Relaxed structures from a DFT study of these cases:
- dicarbonyl(cyclopentadienyl)cobalt adsorbed on a full inhibitor layer of butanethiol (bound by BuSH → C4H9S* + ½ H2; 5.7 per nm²) on bare Ru(0001)
- the reaction [C4H9S]* + CoCp(CO)2 → C5H5* + [C4H9S]Co(CO)2 (CoCp(CO)2 = dicarbonyl(cyclopentadienyl)cobalt) at a full inhibitor layer of butanethiol (bound by BuSH → C4H9S* + ½ H2; 5.7 per nm²) on bare Ru(0001)
- the reaction CoCp(CO)2 → Co(C5H5)(CO)* + CO* (CoCp(CO)2 = dicarbonyl(cyclopentadienyl)cobalt) at a full inhibitor layer of butanethiol (bound by BuSH → C4H9S* + ½ H2; 5.7 per nm²) on bare Ru(0001)
- the reaction CoCp(CO)2 → C7H4CoO2* + H* (by C-H scission; CoCp(CO)2 = dicarbonyl(cyclopentadienyl)cobalt) at a full inhibitor layer of butanethiol (bound by BuSH → C4H9S* + ½ H2; 5.7 per nm²) on bare Ru(0001)
- dicarbonyl(cyclopentadienyl)cobalt adsorbed on a full inhibitor layer of butanethiol (bound by BuSH → C4H9S* + ½ H2; 5.7 per nm²), less one molecule per cell, on bare Ru(0001)
- the reaction CoCp(CO)2 → C7H4CoO2* + H* (by C-H scission; CoCp(CO)2 = dicarbonyl(cyclopentadienyl)cobalt) at a full inhibitor layer of butanethiol (bound by BuSH → C4H9S* + ½ H2; 5.7 per nm²), less one molecule per cell, on bare Ru(0001)
- the reaction [C4H9S]* + CoCp(CO)2 → [C4H9S]Co(C5H5)(CO)* + CO (CoCp(CO)2 = dicarbonyl(cyclopentadienyl)cobalt) at a full inhibitor layer of butanethiol (bound by BuSH → C4H9S* + ½ H2; 5.7 per nm²), less one molecule per cell, on bare Ru(0001)
- the reaction CoCp(CO)2 → Co(C5H5)(CO)* + CO* (CoCp(CO)2 = dicarbonyl(cyclopentadienyl)cobalt) at a full inhibitor layer of butanethiol (bound by BuSH → C4H9S* + ½ H2; 5.7 per nm²), less one molecule per cell, on bare Ru(0001)

They can include metastable forms and reference structures, such as a clean host or a free molecule. Learned potentials proposed many of the starting structures, and made any amorphous part.

A slab (C43CoH86O2Ru100S9), relaxed in r2SCAN+rVV10 with the first 50 atoms held:
241
Lattice="13.485 0 0 -6.7425 11.6784 0 0 0 32.5" pbc="T T F"
Ru 0 1.557 6
Ru 2.697 1.557 6
Ru 5.394 1.557 6
Ru 8.091 1.557 6
Ru 10.788 1.557 6
Ru -1.349 3.893 6
Ru 1.348 3.893 6
Ru 4.045 3.893 6
Ru 6.742 3.893 6
Ru 9.439 3.893 6
Ru -2.697 6.229 6
Ru 0 6.229 6
Ru 2.697 6.229 6
Ru 5.394 6.229 6
Ru 8.091 6.229 6
Ru -4.046 8.564 6
Ru -1.349 8.564 6
Ru 1.348 8.564 6
Ru 4.045 8.564 6
Ru 6.742 8.564 6
Ru -5.394 10.9 6
Ru -2.697 10.9 6
Ru 0 10.9 6
Ru 2.697 10.9 6
Ru 5.394 10.9 6
Ru 1.348 0.779 8.126
Ru 4.045 0.779 8.126
Ru 6.742 0.779 8.126
Ru 9.439 0.779 8.126
Ru 12.136 0.779 8.126
Ru 0 3.114 8.126
Ru 2.697 3.114 8.126
Ru 5.394 3.114 8.126
Ru 8.091 3.114 8.126
Ru 10.788 3.114 8.126
Ru -1.349 5.45 8.126
Ru 1.348 5.45 8.126
Ru 4.045 5.45 8.126
Ru 6.742 5.45 8.126
Ru 9.439 5.45 8.126
Ru -2.697 7.786 8.126
Ru 0 7.786 8.126
Ru 2.697 7.786 8.126
Ru 5.394 7.786 8.126
Ru 8.091 7.786 8.126
Ru -4.046 10.121 8.126
Ru -1.349 10.121 8.126
Ru 1.348 10.121 8.126
Ru 4.045 10.121 8.126
Ru 6.742 10.121 8.126
Ru 5.397 1.548 10.23
Ru 0.017 1.566 10.206
Ru 2.688 1.557 10.227
Ru 10.791 1.555 10.215
Ru -1.35 3.893 10.244
Ru 1.358 3.891 10.235
Ru -2.705 6.231 10.241
Ru -0.003 6.226 10.227
Ru -1.357 8.547 10.244
Ru 1.355 8.553 10.233
Ru 4.049 8.564 10.21
Ru -5.377 10.9 10.233
Ru 0.008 10.908 10.249
Ru 5.411 10.887 10.232
Ru 8.105 1.558 10.253
Ru 4.048 3.892 10.251
Ru 6.745 3.877 10.254
Ru 9.433 3.889 10.267
Ru 2.707 6.238 10.252
Ru 8.101 6.216 10.251
Ru 5.402 6.252 10.268
Ru -4.038 8.584 10.278
Ru 6.738 8.565 10.298
Ru -2.719 10.884 10.27
Ru 2.703 10.915 10.255
Ru 1.352 0.799 12.274
Ru 4.05 0.778 12.283
Ru 6.735 0.788 12.339
Ru 12.149 0.794 12.251
Ru 0.028 3.141 12.3
Ru 2.702 3.133 12.324
Ru 5.406 3.093 12.295
Ru 10.794 3.12 12.299
Ru -1.362 5.447 12.306
Ru 4.025 5.41 12.314
Ru 9.47 5.441 12.298
Ru 1.343 5.472 12.296
Ru 6.752 5.45 12.304
Ru -2.735 7.778 12.345
Ru 0.026 7.822 12.293
Ru 2.702 7.786 12.306
Ru 8.109 7.763 12.315
Ru -1.328 10.084 12.294
Ru 1.357 10.093 12.318
Ru 4.071 10.131 12.285
Ru 6.737 10.157 12.327
Ru 9.492 0.789 12.367
Ru 8.11 3.168 12.375
Ru 5.423 7.77 12.522
Ru -4.011 10.111 12.633
H 8.121 0.077 13.303
S 5.321 1.219 14.115
S 10.971 1.44 14.087
S -0.119 4.661 14.065
S 3.85 8.723 14.055
S 0.043 9.268 14.116
S -5.496 11.16 14.102
S 3.645 4.154 14.248
S 6.774 6.824 14.159
C 8.205 3.636 14.408
S -3.1 8.83 14.382
H 10.324 4.299 14.766
H 6.094 3.356 15.111
C 9.316 4.202 15.143
C 7.093 3.692 15.329
H 5.582 11.567 15.308
H 2.573 0.973 15.407
H 1.758 5.171 15.388
H 0.847 1.31 15.542
H 9.047 7.166 15.513
H -0.996 7.671 15.489
C 1.6 0.52 15.609
C 11.47 0.491 15.621
H -1.383 3.374 15.566
C 2.809 5.022 15.633
H 4.886 7.136 15.574
H 0.758 7.517 15.572
C -0.072 8.222 15.649
H 2.352 9.507 15.642
H -2.36 11.259 15.585
C 5.227 0.267 15.695
H 5.535 5.507 15.696
H 3.277 6.003 15.672
C 5.79 6.564 15.724
C -4.191 8.203 15.738
H 8.372 8.787 15.732
H -0.605 11.354 15.727
C -0.615 4.119 15.763
C 3.153 8.786 15.782
H 3.88 11.507 15.764
C 8.467 0.945 15.94
H 2.706 7.804 15.934
O 1.619 11.473 15.865
H -1.916 5.762 16.056
H 0.264 3.623 16.184
Co 8.527 2.594 16.341
C 8.884 4.606 16.427
C 7.491 4.28 16.542
C -1.132 5.25 16.625
H -0.752 1.769 16.812
H 5.896 1.944 16.846
H -0.333 5.977 16.773
H 4.595 10.06 16.764
C 5.107 1.189 16.893
C 11.737 1.329 16.858
H 4.156 1.727 16.852
H 11.015 2.149 16.882
H 2.475 3.334 16.928
C 3.012 4.291 16.944
C -0.08 9.009 16.947
C -5.207 11.445 16.919
H 7.504 6.529 16.995
C 6.501 6.939 17.006
H -2.557 7.66 17.008
C -3.412 8.34 17.042
C 4.043 9.146 16.954
H -0.969 9.639 16.971
H 0.77 9.687 16.982
H -4.398 10.712 16.959
H -6.145 10.879 16.972
H 4.071 4.039 17.071
H 6.63 8.024 17.07
H 4.784 8.376 17.105
H -2.982 9.345 17.104
H 9.482 5.072 17.193
H 6.883 4.418 17.418
H 11.158 3.946 17.865
C 8.638 2.197 17.998
C -1.692 4.825 17.991
H 1.466 5.338 17.973
C 11.59 0.532 18.146
C 1.643 0.701 18.121
H 2.587 1.248 18.064
H 0.854 1.457 18.061
C 2.53 5.142 18.108
H 5.428 5.39 18.057
H 3.019 6.12 18.056
H 0.79 7.443 18.146
H 2.567 10.163 18.141
H 5.551 11.373 18.136
H 10.59 0.093 18.165
C 5.247 0.445 18.216
C 5.746 6.421 18.235
H -0.948 7.501 18.226
C -0.058 8.132 18.198
C 3.198 9.273 18.224
H -0.52 11.626 18.234
H -2.355 5.624 18.345
H 4.814 6.974 18.349
H 8.883 7.053 18.287
C -4.219 8.074 18.306
H 2.509 8.426 18.262
H 8.386 8.726 18.314
H -2.248 11.325 18.28
H 0.062 3.8 18.771
O 8.598 1.912 19.12
C -0.662 4.558 19.076
H -0.11 5.465 19.33
C 11.793 1.343 19.417
C 5.129 1.368 19.421
H 5.883 2.157 19.376
H -0.682 1.747 19.484
H 4.148 1.846 19.462
H 11.093 2.177 19.466
C 2.78 4.516 19.47
H 7.419 5.858 19.506
C 6.526 6.488 19.54
C 0.014 8.944 19.485
C 3.979 9.31 19.535
H 0.91 9.564 19.519
H 4.795 10.032 19.511
H -6.107 11.077 19.54
C -5.18 11.651 19.454
H 2.294 3.539 19.551
H 3.849 4.363 19.64
C -3.431 8.273 19.591
H -2.997 9.273 19.641
H -0.844 9.612 19.574
H -4.348 10.954 19.568
H -2.609 7.559 19.675
H 6.848 7.507 19.763
H 4.411 8.337 19.774
H -1.145 4.198 19.986
H 1.599 0.67 20.294
H 11.625 0.724 20.301
H 2.397 5.144 20.279
H 5.276 0.825 20.357
H 5.911 6.143 20.374
H 0.02 8.294 20.364
H 3.322 9.584 20.364
H -4.071 8.144 20.467

A slab (C36H81Ru100S9), relaxed in r2SCAN+rVV10 with the first 50 atoms held:
226
Lattice="13.485 0 0 -6.7425 11.6784 0 0 0 27.5" pbc="T T F"
Ru 0 1.557 6
Ru 2.697 1.557 6
Ru 5.394 1.557 6
Ru 8.091 1.557 6
Ru 10.788 1.557 6
Ru -1.349 3.893 6
Ru 1.348 3.893 6
Ru 4.045 3.893 6
Ru 6.742 3.893 6
Ru 9.439 3.893 6
Ru -2.697 6.229 6
Ru 0 6.229 6
Ru 2.697 6.229 6
Ru 5.394 6.229 6
Ru 8.091 6.229 6
Ru -4.046 8.564 6
Ru -1.349 8.564 6
Ru 1.348 8.564 6
Ru 4.045 8.564 6
Ru 6.742 8.564 6
Ru -5.394 10.9 6
Ru -2.697 10.9 6
Ru 0 10.9 6
Ru 2.697 10.9 6
Ru 5.394 10.9 6
Ru 1.348 0.779 8.126
Ru 4.045 0.779 8.126
Ru 6.742 0.779 8.126
Ru 9.439 0.779 8.126
Ru 12.136 0.779 8.126
Ru 0 3.114 8.126
Ru 2.697 3.114 8.126
Ru 5.394 3.114 8.126
Ru 8.091 3.114 8.126
Ru 10.788 3.114 8.126
Ru -1.349 5.45 8.126
Ru 1.348 5.45 8.126
Ru 4.045 5.45 8.126
Ru 6.742 5.45 8.126
Ru 9.439 5.45 8.126
Ru -2.697 7.786 8.126
Ru 0 7.786 8.126
Ru 2.697 7.786 8.126
Ru 5.394 7.786 8.126
Ru 8.091 7.786 8.126
Ru -4.046 10.121 8.126
Ru -1.349 10.121 8.126
Ru 1.348 10.121 8.126
Ru 4.045 10.121 8.126
Ru 6.742 10.121 8.126
Ru 5.391 1.55 10.234
Ru 0.006 1.559 10.235
Ru 2.691 1.554 10.25
Ru 8.105 1.556 10.227
Ru 10.79 1.558 10.23
Ru -1.355 3.892 10.246
Ru 1.357 3.887 10.239
Ru 6.74 3.884 10.235
Ru 9.443 3.905 10.25
Ru -2.707 6.232 10.221
Ru -0.006 6.229 10.231
Ru 8.1 6.223 10.247
Ru -1.35 8.547 10.243
Ru 1.355 8.554 10.241
Ru 4.054 8.561 10.214
Ru -5.378 10.901 10.235
Ru 0.008 10.907 10.233
Ru 2.708 10.91 10.231
Ru 5.408 10.89 10.249
Ru 4.05 3.889 10.259
Ru 2.709 6.232 10.262
Ru 5.404 6.248 10.264
Ru -4.037 8.586 10.284
Ru 6.737 8.559 10.3
Ru -2.717 10.89 10.282
Ru 1.353 0.822 12.304
Ru 4.065 0.791 12.316
Ru 6.782 0.784 12.29
Ru 9.429 0.771 12.306
Ru 12.14 0.777 12.308
Ru 0.014 3.133 12.305
Ru 2.695 3.143 12.343
Ru 5.427 3.108 12.308
Ru 8.106 3.148 12.265
Ru 10.757 3.145 12.34
Ru -1.368 5.444 12.304
Ru 4.029 5.403 12.323
Ru 6.79 5.431 12.305
Ru 9.465 5.429 12.284
Ru 1.335 5.471 12.289
Ru 8.127 7.746 12.316
Ru -2.723 7.767 12.339
Ru 0.038 7.825 12.314
Ru 2.684 7.766 12.313
Ru -1.316 10.106 12.289
Ru 1.366 10.133 12.295
Ru 4.06 10.124 12.285
Ru 6.733 10.143 12.333
Ru 5.451 7.749 12.581
Ru -3.989 10.093 12.618
S 5.455 1.43 14.032
S 10.753 1.526 14.016
S 3.893 8.683 14.011
S -5.515 11.091 14.036
S -0.201 4.618 14.08
S 0.125 9.344 14.088
S 6.822 6.732 14.175
S 3.537 4.252 14.305
S -3.001 8.856 14.368
H 1.661 5.548 15.19
H 10.583 4.931 15.321
H 5.66 5.119 15.508
C 2.666 5.311 15.536
H 3.233 6.24 15.537
H 8.261 1.861 15.602
H 8.402 8.637 15.635
C 5.468 0.771 15.749
H 0.799 1.786 15.704
C 5.983 6.139 15.728
H -4.118 7.164 15.679
H 1.206 7.955 15.691
C 0.29 8.546 15.748
H -1.762 11.472 15.671
H 2.654 0.074 15.805
H 10.027 0.099 15.767
C 10.283 1.161 15.76
H -1.185 3.229 15.752
C -0.922 4.289 15.753
H 5.098 6.765 15.83
H -0.555 7.856 15.81
C -4.069 8.252 15.752
C 3.718 8.982 15.815
C -5.145 11.474 15.8
H -1.872 6.21 15.914
H 2.884 9.688 15.857
H 6.518 0.609 16.002
H 5.323 10.398 15.998
H 9.401 3.077 16.129
C -2.125 5.154 16.062
C 9.137 2.021 16.242
H 13.15 0.574 16.271
C 0.709 0.897 16.339
H 3.383 8.048 16.274
H 11.175 1.318 16.374
H 3.764 1.888 16.442
H -5.281 10.555 16.373
H -0.1 4.451 16.454
H 5.737 8.777 16.519
C 4.936 9.523 16.531
C 4.796 1.69 16.748
H 5.294 2.666 16.73
H 1.014 10.343 16.686
H 2.028 3.781 16.905
C 2.654 4.682 16.915
H 7.696 5.545 16.887
C 0.293 9.541 16.893
C 6.84 6.224 16.972
C -3.39 8.721 17.034
H -3.218 9.803 16.97
H -0.687 10.023 16.954
H 7.249 7.232 17.078
H -2.391 8.274 17.088
H 3.661 4.353 17.189
C -2.645 4.928 17.483
H 9.827 5.341 17.549
C 8.82 1.708 17.704
H 10.74 3.852 17.664
H 1.139 6.011 17.665
H 8.354 0.718 17.764
C 1.064 1.216 17.793
H 1.97 1.825 17.81
H 7.026 2.912 17.758
H 2.773 6.564 17.925
C 2.139 5.67 17.955
C 4.558 9.873 17.973
H 3.97 10.798 17.974
H -0.311 2.873 18.067
H 5.636 4.859 18.121
H 4.213 0.193 18.174
C 4.848 1.087 18.151
C 6.016 5.882 18.213
H 5.129 6.529 18.235
H 1.625 8.45 18.179
C 0.625 8.89 18.232
H 1.326 0.291 18.32
H 5.867 0.735 18.346
H 9.758 1.633 18.269
C 7.928 2.753 18.35
C -4.146 8.417 18.32
H 8.328 8.834 18.25
H 8.451 3.708 18.409
H -1.693 6.622 18.434
H 9.217 7.336 18.43
H -0.061 8.053 18.406
H 3.892 9.095 18.367
C -0.054 1.926 18.544
H 6.499 10.692 18.478
H 12.525 1.313 18.565
H -0.783 5.121 18.605
C -1.789 5.545 18.581
C 5.761 10.004 18.892
H 6.249 9.035 19.019
H 3.416 2.418 19.11
C 4.432 2.048 19.256
H 5.094 2.916 19.287
H 1.261 10.687 19.268
H 7.625 2.471 19.36
H 1.501 4.221 19.437
C 2.117 5.121 19.373
C 0.553 9.864 19.399
H 7.678 5.412 19.535
C 6.778 6.031 19.524
C -3.448 8.987 19.547
H -3.37 10.076 19.482
H -0.446 10.298 19.488
H 0.228 2.136 19.579
H -2.234 5.385 19.566
H -2.433 8.59 19.641
H 3.125 4.855 19.703
H 7.092 7.065 19.685
H 5.479 10.368 19.882
H 1.715 5.851 20.078
H 4.471 1.565 20.236
H 0.788 9.372 20.345
H 6.16 5.734 20.374
H -3.986 8.746 20.466

A slab (C36H81Ru100S9), relaxed in r2SCAN+rVV10 with the first 50 atoms held:
226
Lattice="13.485 0 0 -6.7425 11.6784 0 0 0 27.5" pbc="T T F"
Ru 0 1.557 6
Ru 2.697 1.557 6
Ru 5.394 1.557 6
Ru 8.091 1.557 6
Ru 10.788 1.557 6
Ru -1.349 3.893 6
Ru 1.348 3.893 6
Ru 4.045 3.893 6
Ru 6.742 3.893 6
Ru 9.439 3.893 6
Ru -2.697 6.229 6
Ru 0 6.229 6
Ru 2.697 6.229 6
Ru 5.394 6.229 6
Ru 8.091 6.229 6
Ru -4.046 8.564 6
Ru -1.349 8.564 6
Ru 1.348 8.564 6
Ru 4.045 8.564 6
Ru 6.742 8.564 6
Ru -5.394 10.9 6
Ru -2.697 10.9 6
Ru 0 10.9 6
Ru 2.697 10.9 6
Ru 5.394 10.9 6
Ru 1.348 0.779 8.126
Ru 4.045 0.779 8.126
Ru 6.742 0.779 8.126
Ru 9.439 0.779 8.126
Ru 12.136 0.779 8.126
Ru 0 3.114 8.126
Ru 2.697 3.114 8.126
Ru 5.394 3.114 8.126
Ru 8.091 3.114 8.126
Ru 10.788 3.114 8.126
Ru -1.349 5.45 8.126
Ru 1.348 5.45 8.126
Ru 4.045 5.45 8.126
Ru 6.742 5.45 8.126
Ru 9.439 5.45 8.126
Ru -2.697 7.786 8.126
Ru 0 7.786 8.126
Ru 2.697 7.786 8.126
Ru 5.394 7.786 8.126
Ru 8.091 7.786 8.126
Ru -4.046 10.121 8.126
Ru -1.349 10.121 8.126
Ru 1.348 10.121 8.126
Ru 4.045 10.121 8.126
Ru 6.742 10.121 8.126
Ru 2.698 1.559 10.237
Ru 5.41 1.562 10.249
Ru 8.088 1.561 10.237
Ru 10.786 1.563 10.225
Ru 4.057 3.89 10.249
Ru -0.003 6.227 10.234
Ru 5.4 6.236 10.234
Ru 8.09 6.222 10.242
Ru -4.043 8.567 10.232
Ru 4.058 8.568 10.234
Ru -2.699 10.901 10.239
Ru 2.703 10.892 10.218
Ru 5.387 10.909 10.239
Ru 0.007 1.567 10.25
Ru -1.347 3.9 10.272
Ru 1.343 3.885 10.255
Ru 6.752 3.89 10.265
Ru 9.43 3.887 10.279
Ru -2.697 6.227 10.259
Ru 2.693 6.231 10.25
Ru -1.346 8.551 10.251
Ru 1.349 8.555 10.258
Ru 6.742 8.561 10.25
Ru -5.382 10.903 10.253
Ru 0.009 10.91 10.251
Ru 1.353 0.788 12.324
Ru 4.046 0.781 12.281
Ru 6.735 0.781 12.328
Ru 9.453 0.782 12.259
Ru 12.173 0.771 12.316
Ru 2.685 3.108 12.316
Ru 5.39 3.096 12.332
Ru 10.825 3.084 12.318
Ru 4.058 5.437 12.295
Ru -1.322 5.451 12.341
Ru 1.402 5.456 12.317
Ru 6.754 5.456 12.302
Ru 9.465 5.453 12.31
Ru -2.681 7.757 12.321
Ru 0.002 7.823 12.315
Ru 2.705 7.788 12.322
Ru 5.43 7.773 12.322
Ru 8.097 7.792 12.295
Ru -4.023 10.139 12.318
Ru -1.343 10.099 12.294
Ru 1.35 10.108 12.306
Ru 4.033 10.128 12.301
Ru 6.733 10.124 12.299
Ru -0.063 3.15 12.371
Ru 8.113 3.122 12.582
S -4.064 8.545 14.013
S 4.08 8.607 14.03
S 0.026 0.084 14.09
S 5.314 1.483 14.102
S 2.794 4.689 14.069
S 0.048 9.435 14.141
S 9.427 1.969 14.189
S 7.843 4.846 14.2
S -0.547 4.5 14.328
H 1.295 7.768 15.292
H -2.732 11.532 15.284
H -2.651 4.92 15.445
H 2.517 11.596 15.394
H 7.752 0.831 15.5
H 5.896 4.471 15.546
H -0.441 7.527 15.536
C 4.332 0.862 15.56
C 8.838 0.904 15.602
H 3.451 1.509 15.589
H 0.056 1.886 15.639
H 11.272 3.215 15.569
C -1.826 4.231 15.646
C 0.361 8.27 15.554
C -0.283 0.851 15.742
H 7.061 3.146 15.707
C 6.949 4.232 15.712
H 4.54 10.197 15.745
C 2.493 5.218 15.805
H 1.43 5.466 15.848
H 8.44 7.363 15.811
C -4.507 8.313 15.779
C 4.154 9.176 15.79
H 12.116 0.853 15.872
H 3.085 6.13 15.92
H -5.203 9.128 15.999
H 3.114 9.208 16.127
H 6.049 8.339 16.331
H -2.655 7.477 16.468
H -2.724 9.231 16.539
H 4.703 7.251 16.594
H 1.497 0.109 16.687
H 2.192 3.302 16.715
H 3.876 3.809 16.681
C -3.313 8.321 16.709
C 5.01 8.3 16.679
H 5.986 0.216 16.754
C 5.12 0.882 16.85
C 2.852 4.17 16.84
H 1.139 9.852 16.779
C 0.415 0.109 16.863
C 9.284 1.449 16.943
H 10.361 1.65 16.916
C 0.46 8.998 16.882
H 6.841 10.737 16.854
H 5.511 1.889 17.033
C -1.17 4.492 16.993
H 8.596 4.711 16.997
C 7.509 4.851 16.978
H -0.669 5.468 16.97
H 7.337 5.934 16.972
H 8.804 2.415 17.132
H -0.375 3.752 17.155
H -0.515 9.415 17.158
H 1.929 7.649 17.673
H -2.904 11.139 17.831
H 2.801 11.233 17.913
C 4.264 0.451 18.035
C 0.965 8.069 17.983
H 7.931 0.222 18.086
C 8.993 0.487 18.09
H 3.414 1.134 18.123
H 10.731 3.553 18.117
H -2.842 5.301 18.075
H 0.288 7.213 18.072
C 4.916 8.746 18.136
C 0.096 0.722 18.224
H 0.451 1.759 18.242
H 6.948 3.159 18.187
C 6.896 4.253 18.242
C -2.144 4.46 18.167
C -3.76 8.24 18.166
H 5.186 9.807 18.207
H 12.492 0.775 18.344
H 5.828 4.502 18.279
C 2.712 4.736 18.253
H 9.145 7.32 18.308
H 1.696 5.124 18.384
H 3.381 5.599 18.356
H -4.448 9.069 18.374
H 3.874 8.678 18.466
H 6.849 7.989 18.749
H 5.519 6.865 19.019
H -1.895 7.467 18.952
C 5.802 7.92 19.055
C -2.601 8.276 19.149
H -2.055 9.219 19.068
H 4.014 3.293 19.22
C 5.042 0.42 19.343
H 2.301 2.89 19.317
C 3.015 3.718 19.343
C 1.113 8.75 19.336
H 1.8 9.598 19.278
H -0.88 11.377 19.292
H -4.951 11.584 19.308
C 9.37 1.06 19.449
H 7.082 10.591 19.395
C -6.04 11.622 19.385
H 10.427 1.339 19.483
H 8.641 4.412 19.513
C -1.43 4.519 19.512
C 7.594 4.725 19.511
H 5.48 1.397 19.563
H -0.785 3.646 19.647
H -0.795 5.407 19.585
H 7.578 5.814 19.591
H 8.787 1.959 19.669
H 0.154 9.128 19.695
H 1.499 8.06 20.089
H 5.733 8.25 20.093
H 4.406 0.143 20.186
H -2.944 8.178 20.181
H 9.189 0.342 20.252
H 0.45 0.396 20.345
H 2.963 4.168 20.336
H -2.136 4.547 20.345
H 7.119 4.319 20.407

A slab (C37H77Ru100S8), relaxed in r2SCAN+rVV10 with the first 50 atoms held:
222
Lattice="13.485 0 0 -6.7425 11.6784 0 0 0 32.5" pbc="T T F"
Ru 0 1.557 6
Ru 2.697 1.557 6
Ru 5.394 1.557 6
Ru 8.091 1.557 6
Ru 10.788 1.557 6
Ru -1.349 3.893 6
Ru 1.348 3.893 6
Ru 4.045 3.893 6
Ru 6.742 3.893 6
Ru 9.439 3.893 6
Ru -2.697 6.229 6
Ru 0 6.229 6
Ru 2.697 6.229 6
Ru 5.394 6.229 6
Ru 8.091 6.229 6
Ru -4.046 8.564 6
Ru -1.349 8.564 6
Ru 1.348 8.564 6
Ru 4.045 8.564 6
Ru 6.742 8.564 6
Ru -5.394 10.9 6
Ru -2.697 10.9 6
Ru 0 10.9 6
Ru 2.697 10.9 6
Ru 5.394 10.9 6
Ru 1.348 0.779 8.126
Ru 4.045 0.779 8.126
Ru 6.742 0.779 8.126
Ru 9.439 0.779 8.126
Ru 12.136 0.779 8.126
Ru 0 3.114 8.126
Ru 2.697 3.114 8.126
Ru 5.394 3.114 8.126
Ru 8.091 3.114 8.126
Ru 10.788 3.114 8.126
Ru -1.349 5.45 8.126
Ru 1.348 5.45 8.126
Ru 4.045 5.45 8.126
Ru 6.742 5.45 8.126
Ru 9.439 5.45 8.126
Ru -2.697 7.786 8.126
Ru 0 7.786 8.126
Ru 2.697 7.786 8.126
Ru 5.394 7.786 8.126
Ru 8.091 7.786 8.126
Ru -4.046 10.121 8.126
Ru -1.349 10.121 8.126
Ru 1.348 10.121 8.126
Ru 4.045 10.121 8.126
Ru 6.742 10.121 8.126
Ru 0.004 1.588 10.242
Ru 5.412 1.559 10.243
Ru 8.091 1.568 10.241
Ru 10.795 1.569 10.24
Ru 0.005 6.211 10.222
Ru 2.69 6.227 10.244
Ru 5.405 6.243 10.235
Ru 8.089 6.221 10.233
Ru -4.036 8.566 10.234
Ru -1.347 8.553 10.247
Ru 4.053 8.567 10.235
Ru 6.743 8.56 10.243
Ru -2.699 10.902 10.234
Ru 0.009 10.91 10.249
Ru 2.701 10.893 10.235
Ru 5.397 10.912 10.239
Ru 2.672 1.571 10.251
Ru -1.33 3.876 10.279
Ru 1.324 3.883 10.259
Ru 4.057 3.885 10.256
Ru 6.75 3.887 10.259
Ru 9.43 3.886 10.271
Ru -2.7 6.229 10.251
Ru 1.352 8.55 10.25
Ru -5.387 10.904 10.255
Ru 1.363 0.768 12.334
Ru 4.044 0.776 12.27
Ru 6.722 0.781 12.328
Ru 9.428 0.786 12.28
Ru 12.131 0.755 12.299
Ru 2.686 3.114 12.302
Ru 5.389 3.104 12.318
Ru 10.793 3.106 12.312
Ru 4.055 5.443 12.284
Ru -1.306 5.451 12.293
Ru 1.411 5.453 12.334
Ru 6.765 5.457 12.301
Ru 9.46 5.456 12.285
Ru -2.689 7.749 12.324
Ru 0.012 7.801 12.307
Ru 2.716 7.789 12.314
Ru 5.435 7.779 12.317
Ru 8.115 7.796 12.289
Ru -4.025 10.126 12.31
Ru -1.311 10.094 12.3
Ru 1.364 10.134 12.301
Ru 4.055 10.126 12.29
Ru 6.75 10.125 12.28
Ru 8.129 3.146 12.621
Ru -0.115 3.116 12.84
S 5.308 1.385 14.089
S 2.835 4.805 14.122
S -4.088 8.561 14.073
S 4.012 8.631 14.051
S -0.072 9.264 14.115
S 9.403 1.984 14.209
S 7.679 4.784 14.286
C -6.567 11.501 14.273
C 12.415 0.551 14.42
S -0.572 4.982 14.395
H 7.001 10.413 14.438
C 1.284 0.72 14.492
C -0.711 1.936 14.693
C 0.72 2.04 14.727
H 11.511 0.094 14.805
H 2.255 0.399 14.846
H -1.386 2.582 15.228
H 1.272 2.823 15.225
H 10.76 4.114 15.247
H 5.476 4.331 15.187
H -2.58 5.864 15.275
H 1.932 6.577 15.429
H -2.41 11.324 15.413
H 7.441 1.5 15.49
C -2.056 4.934 15.518
H 7.481 8.192 15.462
C 6.472 4.358 15.634
H 2.881 10.045 15.565
H 8.699 0.289 15.749
C 4.955 0.501 15.688
C 8.501 1.364 15.701
C 2.646 5.789 15.682
H -0.878 7.621 15.659
C 8.552 8.147 15.677
C -0.786 8.708 15.736
H -1.785 9.143 15.765
C 3.523 9.182 15.75
H 3.629 6.234 15.866
H 8.814 7.102 15.858
H 6.725 3.352 15.974
H 5.915 0.128 16.053
H 5.45 10.082 16.114
H 2.913 8.384 16.172
H 3.335 1.772 16.296
H 6.236 6.341 16.42
H 1.211 4.497 16.611
H -4.859 10.076 16.622
C 4.283 1.402 16.702
C 4.686 9.519 16.661
H 8.794 3.164 16.822
C 6.572 5.358 16.772
C -4.546 9.046 16.832
H 4.903 2.288 16.881
C 2.17 4.962 16.858
H 1.015 8.603 16.896
H -3.456 9.064 16.942
C 0.054 9.123 16.926
H 0.286 10.193 16.874
C 8.939 2.086 16.957
C -1.654 4.912 16.984
H 5.164 8.594 17.005
H 10.016 1.943 17.117
H 2.872 4.145 17.058
H -0.76 5.533 17.127
H 7.621 5.479 17.069
H -1.371 3.895 17.287
H 3.74 11.261 17.463
H -2.963 6.485 17.602
H 4.714 4.779 17.69
H 9.795 4.894 17.687
H -3.287 11.445 17.822
C -2.764 5.444 17.885
H 1.241 6.597 17.886
C 4.209 10.349 17.851
C 4.038 0.672 18.018
H 7.091 1.744 18.001
C 5.755 4.93 17.989
H 7.224 8.555 18.029
C 2.001 5.835 18.099
C 8.312 8.564 18.139
C 8.165 1.613 18.185
C -0.646 8.818 18.247
H 8.321 0.536 18.316
H 6.115 3.954 18.336
H 2.932 6.382 18.294
H 8.606 7.523 18.31
H -0.931 7.759 18.268
H -1.581 9.387 18.297
H 6.128 11.252 18.278
H 4.998 0.334 18.429
H 3.422 9.805 18.386
H 2.347 1.871 18.647
H 5.439 6.91 18.819
C 5.331 10.722 18.808
C 3.314 1.542 19.036
H 0.69 4.464 19.146
C 5.82 5.934 19.132
H -5.074 10.453 19.206
H 3.899 2.437 19.265
H 8.407 3.433 19.34
C 1.599 5.041 19.334
C -4.778 9.41 19.341
H 5.771 9.835 19.268
C -2.425 5.367 19.367
H 1.149 8.565 19.437
C 8.57 2.357 19.45
H 6.849 6.079 19.47
C 0.222 9.144 19.455
H -3.696 9.39 19.495
H 0.496 10.203 19.464
H 2.384 4.337 19.618
H -1.515 5.931 19.592
H 4.973 11.37 19.611
H 9.631 2.208 19.667
H -2.253 4.334 19.676
H 3.137 1.009 19.972
H 5.228 5.604 19.988
H -3.23 5.771 19.986
H 1.409 5.696 20.188
H 8 2.019 20.318
H 8.234 9.046 20.256
H -0.292 8.924 20.392
